Relaxed surfaces of Zn23Be2S24 (P1)

Miller indices refer to the conventional cell with roughly a = 3.8 Å, b = 16.4 Å, c = 16.4 Å, alpha = 70.3°, beta = 83.4°, gamma = 83.4°. A slab's termination, or an adsorbate's site, needn't be the most stable one. Unless it was free, the lattice is the bulk crystal's, which may come from another functional.

A (01-1) slab (4 Be, 48 S and 46 Zn atoms), relaxed in r2SCAN with the first 39 atoms held:
98
Lattice="3.7656 0 0 0.1952 26.6568 0 0 0 31.1958" pbc="T T F"
Zn 0.035 1.158 12.547
S 2.079 24.015 12.543
S 1.922 2.529 12.609
Zn 0.195 22.665 12.642
Zn 0.063 6.621 12.665
S 1.941 8.015 12.748
Zn 0.158 17.262 12.675
S 2.041 18.584 12.694
Zn 3.85 11.992 12.812
S 1.98 13.393 12.762
Be 2.041 14.807 14.193
Zn 1.928 3.889 14.49
S 0.046 5.255 14.543
S 0.163 15.738 14.538
S 0.202 21.272 14.542
Zn 2.104 25.232 14.52
S 0.223 26.565 14.533
Zn 2.085 19.919 14.597
Zn 1.897 9.405 14.659
S 3.765 10.815 14.783
Zn 0.041 1.223 16.421
S 1.925 2.564 16.412
Zn 3.813 6.617 16.432
S 2.103 18.48 16.437
S 2.105 23.894 16.443
S 1.93 7.974 16.484
Zn 0.219 17.102 16.526
Zn 0.221 22.549 16.475
Zn 3.115 12.268 16.675
Zn 2.201 14.115 18.029
Zn 1.94 3.897 18.292
S 0.058 5.231 18.312
S 0.319 15.619 18.268
S 0.235 26.536 18.334
Zn 1.964 9.32 18.398
S 0.08 10.675 18.438
Zn 2.108 19.825 18.357
S 0.226 21.201 18.369
Zn 2.116 25.191 18.36
S 0.106 5.366 6.849
S 0.109 10.741 6.843
S 0.131 16.036 6.767
S 0.16 21.51 6.851
Zn 1.99 4.281 7.418
Zn 1.992 9.664 7.41
Zn 2.014 14.97 7.355
Zn 2.043 20.416 7.392
Zn 1.101 25.809 7.697
Zn 0.141 17.294 8.705
Zn 0.063 1.115 8.754
S 1.976 2.512 8.847
Zn 0.099 6.622 8.796
Zn 0.114 11.939 8.82
S 2.027 18.649 8.829
S 1.982 7.991 8.936
S 1.999 13.301 8.898
Zn 0.175 22.673 8.857
S 2.049 24.058 9.008
S 0.085 5.289 10.738
S 0.129 16.005 10.711
Zn 1.97 3.906 10.765
S 0.098 10.72 10.841
Zn 2.009 14.653 10.781
Zn 2.039 19.93 10.793
S 0.157 21.28 10.758
Be 2.06 25.209 10.791
S 3.951 26.372 10.755
Zn 1.979 9.334 10.869
Zn 0.261 17.027 20.115
Zn 0.055 1.236 20.217
S 1.939 2.593 20.218
Zn 0.077 6.536 20.232
S 1.962 7.89 20.247
Be 0.111 11.83 20.186
S 2.022 12.975 20.176
S 2.138 18.429 20.203
Zn 0.234 22.53 20.275
S 2.118 23.903 20.304
S 0.123 10.63 21.942
S 0.179 15.715 22.026
Zn 2.001 9.283 22.149
Zn 2.055 14.339 22.094
S 0.235 21.111 22.128
Zn 1.953 3.837 22.237
S 0.073 5.208 22.178
Zn 2.116 19.722 22.203
S 0.249 26.598 22.182
Zn 2.13 25.226 22.289
Be 0.059 1.501 23.503
Zn 0.101 6.993 23.599
Zn 0.157 12.214 23.574
Zn 0.205 17.385 23.559
Zn 0.245 22.827 23.623
S 1.943 2.322 23.982
S 1.984 8.09 24.136
S 2.088 18.467 24.138
S 2.04 13.267 24.164
S 2.128 23.913 24.188

A (01-1) slab (4 Be, 48 S and 46 Zn atoms), relaxed in r2SCAN with the first 39 atoms held:
98
Lattice="3.7656 0 0 0.1952 26.6568 0 0 0 31.4706" pbc="T T F"
Be 0.023 1.592 12.577
S 1.91 2.523 12.922
S 1.949 8.057 12.925
Zn 3.851 12.017 12.904
S 1.97 13.35 12.917
Zn 3.87 17.33 12.874
S 1.988 18.697 12.926
Zn 0.066 6.704 12.981
Zn 3.839 22.847 13.043
S 1.941 24.257 13.167
S 0.085 5.265 14.82
S 0.086 10.679 14.827
Zn 1.984 14.664 14.805
S 3.868 16.006 14.796
Zn 1.99 20.058 14.816
Zn 1.966 3.887 14.91
Zn 1.968 9.334 14.859
S 3.873 21.415 14.868
Zn 1.292 25.71 15.058
Zn 0.183 0.9 16.412
S 2.066 2.404 16.651
Zn 0.089 6.61 16.74
Zn 0.098 11.975 16.744
S 1.982 13.321 16.718
Zn 3.882 17.339 16.675
S 2.001 18.673 16.696
S 1.973 7.986 16.752
Zn 3.906 22.761 16.781
S 2.022 24.117 16.821
Zn 1.997 3.824 18.511
S 0.106 5.234 18.596
Zn 1.997 14.649 18.585
S 3.882 15.983 18.582
Zn 2.031 19.964 18.613
S 3.914 21.293 18.609
Be 2.057 25.242 18.598
S 0.2 26.383 18.562
Zn 1.972 9.321 18.666
S 0.091 10.702 18.696
S 3.791 5.489 7.039
S 3.742 0.134 7.087
S 3.853 16.004 7.135
S 3.891 21.617 7.161
S 3.832 10.981 7.332
Zn 1.908 4.42 7.599
Zn 1.97 14.915 7.719
Zn 2.008 20.511 7.696
Zn 2.055 25.737 7.705
Zn 1.949 9.853 7.778
Zn 3.759 1.391 9.009
Zn 3.81 6.679 9.027
Zn 3.862 17.372 8.999
S 1.881 2.736 9.125
S 1.931 8.031 9.137
Be 3.837 12.029 9.139
S 1.981 18.759 9.138
S 1.959 13.174 9.198
Zn 3.903 22.774 9.16
S 2.025 24.15 9.311
S 3.837 10.785 10.913
S 3.803 5.374 11.032
Zn 1.953 9.411 11.037
Zn 1.974 14.658 11.017
S 3.858 16.028 10.952
S 3.732 0.21 11.106
Zn 1.919 4.031 11.074
Zn 1.98 20.094 11.094
S 3.862 21.485 11.111
Zn 2.031 25.468 11.243
Zn 0.03 1.184 20.358
Zn 0.187 22.693 20.449
S 2.072 24.056 20.397
S 1.917 2.559 20.458
Zn 0.064 6.62 20.48
Zn 0.169 17.242 20.519
S 2.05 18.609 20.538
S 1.944 8.004 20.57
Zn 0.105 12.005 20.623
S 1.991 13.412 20.551
Be 2.055 14.612 22.28
Zn 1.917 3.873 22.436
S 3.802 5.244 22.358
S 0.183 15.725 22.36
S 0.185 21.308 22.364
Zn 2.09 25.27 22.439
S 0.21 26.612 22.357
Zn 2.066 19.943 22.491
Zn 1.929 9.35 22.566
S 3.79 10.772 22.578
Zn 2.577 12.742 23.529
Zn 0.184 17.509 23.792
Zn 0.026 1.635 23.875
Zn 3.797 6.945 23.871
Zn 0.2 22.996 23.88
S 1.909 2.711 24.438
S 2.067 18.585 24.372
S 2.082 24.071 24.425
S 1.914 8.014 24.456
